Relaxed structures: Fd-3m SrPd2(111) on P63/mmc MoSe2(0001)

1 cell of SrPd2(111) on 3 of MoSe2(0001), with [1-10] along [1-100]; the film is strained by +3.5% and +3.5% in the plane and −2.8% along its normal. The learned potential PET-MAD placed the film on the substrate, for up to three pairs of terminations. DFT then relaxed up to 6 Å on each side of the interface, with the rest of the substrate held and the rest of the film rigid, and the same atoms of each slab alone.

The strained slab of Fd-3m SrPd2(111) alone (12 Pd and 6 Sr atoms), relaxed in r2SCAN+rVV10:
18
Lattice="0 5.733 0 -4.9649 -2.8665 0 0 0 25.6" pbc="T T F"
Pd -1.663 0.946 6.598
Sr -3.32 3.807 6.852
Pd -3.337 0.953 8.679
Pd -0.816 2.405 8.675
Pd -0.814 5.231 8.677
Sr -3.311 -1.908 10.305
Pd -0.002 3.822 10.864
Sr -1.655 0.956 11.329
Pd -4.138 -0.478 13.04
Pd -4.14 2.387 13.038
Pd -1.659 3.824 13.039
Sr -1.66 0.957 14.719
Pd -3.311 -1.91 15.234
Sr -0.004 3.824 15.666
Pd -2.469 -0.456 17.411
Pd -0.019 0.962 17.412
Pd -2.471 2.379 17.411
Sr -4.957 0.965 18.963

The interface (12 Mo, 12 Pd, 24 Se and 6 Sr atoms), relaxed in r2SCAN+rVV10:
54
Lattice="0 5.733 0 -4.9649 -2.8665 0 0 0 51.2" pbc="T T F"
Se -4.96 0.955 6.666
Se -1.65 0.955 6.666
Se -3.305 3.822 6.666
Mo -4.962 -0.956 8.32
Mo -3.307 1.91 8.32
Mo -1.652 4.777 8.32
Se -4.963 0.954 9.97
Se -1.653 0.954 9.97
Se -3.308 3.821 9.97
Se -1.655 -0.956 13.254
Se -3.31 1.911 13.254
Se 0 1.911 13.254
Mo -3.31 -1.911 14.914
Mo -1.655 0.955 14.914
Mo 0 3.822 14.914
Se -1.655 -0.956 16.573
Se -3.31 1.911 16.573
Se 0 1.911 16.573
Se -3.31 -1.911 19.817
Se -1.655 0.955 19.817
Se 0 3.822 19.817
Mo -1.655 -0.956 21.477
Mo -3.31 1.911 21.477
Mo 0 1.911 21.477
Se -3.31 -1.911 23.136
Se -1.655 0.955 23.136
Se 0 3.822 23.136
Se -4.948 -0.962 26.32
Se -3.287 1.904 26.318
Se -1.635 4.777 26.32
Mo -4.942 0.952 27.979
Mo -1.636 0.952 27.987
Mo -3.288 3.814 27.976
Se -4.923 -0.949 29.638
Se -3.309 1.918 29.643
Se -1.635 4.75 29.639
Sr -1.617 0.947 32.15
Pd -4.063 -0.484 33.842
Pd -4.068 2.367 33.835
Pd -1.564 3.808 33.838
Sr -1.566 0.941 35.508
Pd -3.222 3.806 36.006
Sr -4.875 0.943 36.501
Pd -4.876 -1.921 38.189
Pd -2.392 -0.493 38.188
Pd -2.39 2.376 38.19
Sr -4.873 0.94 39.869
Pd -1.563 0.942 40.351
Sr -3.22 3.807 40.894
Pd -3.199 0.94 42.51
Pd -0.744 2.363 42.51
Pd -0.742 5.26 42.509
Sr -3.22 3.807 44.325
Pd -4.873 0.946 44.586

The strained slab of Fd-3m SrPd2(111) alone (12 Pd and 6 Sr atoms), relaxed in r2SCAN+rVV10:
18
Lattice="0 5.733 0 -4.9649 -2.8665 0 0 0 25.6" pbc="T T F"
Sr -1.546 0.946 6.62
Pd -4.031 -0.483 8.181
Pd -4.035 2.365 8.177
Pd -1.536 3.809 8.18
Sr -1.547 0.941 9.929
Pd -3.2 3.807 10.357
Sr -4.857 0.94 10.876
Pd -4.857 -1.925 12.564
Pd -2.373 -0.496 12.563
Pd -2.371 2.372 12.565
Sr -4.854 0.937 14.244
Pd -1.545 0.939 14.726
Sr -3.201 3.803 15.269
Pd -3.181 0.937 16.885
Pd -0.726 2.36 16.884
Pd -0.723 5.256 16.884
Sr -3.201 3.803 18.7
Pd -4.854 0.943 18.961
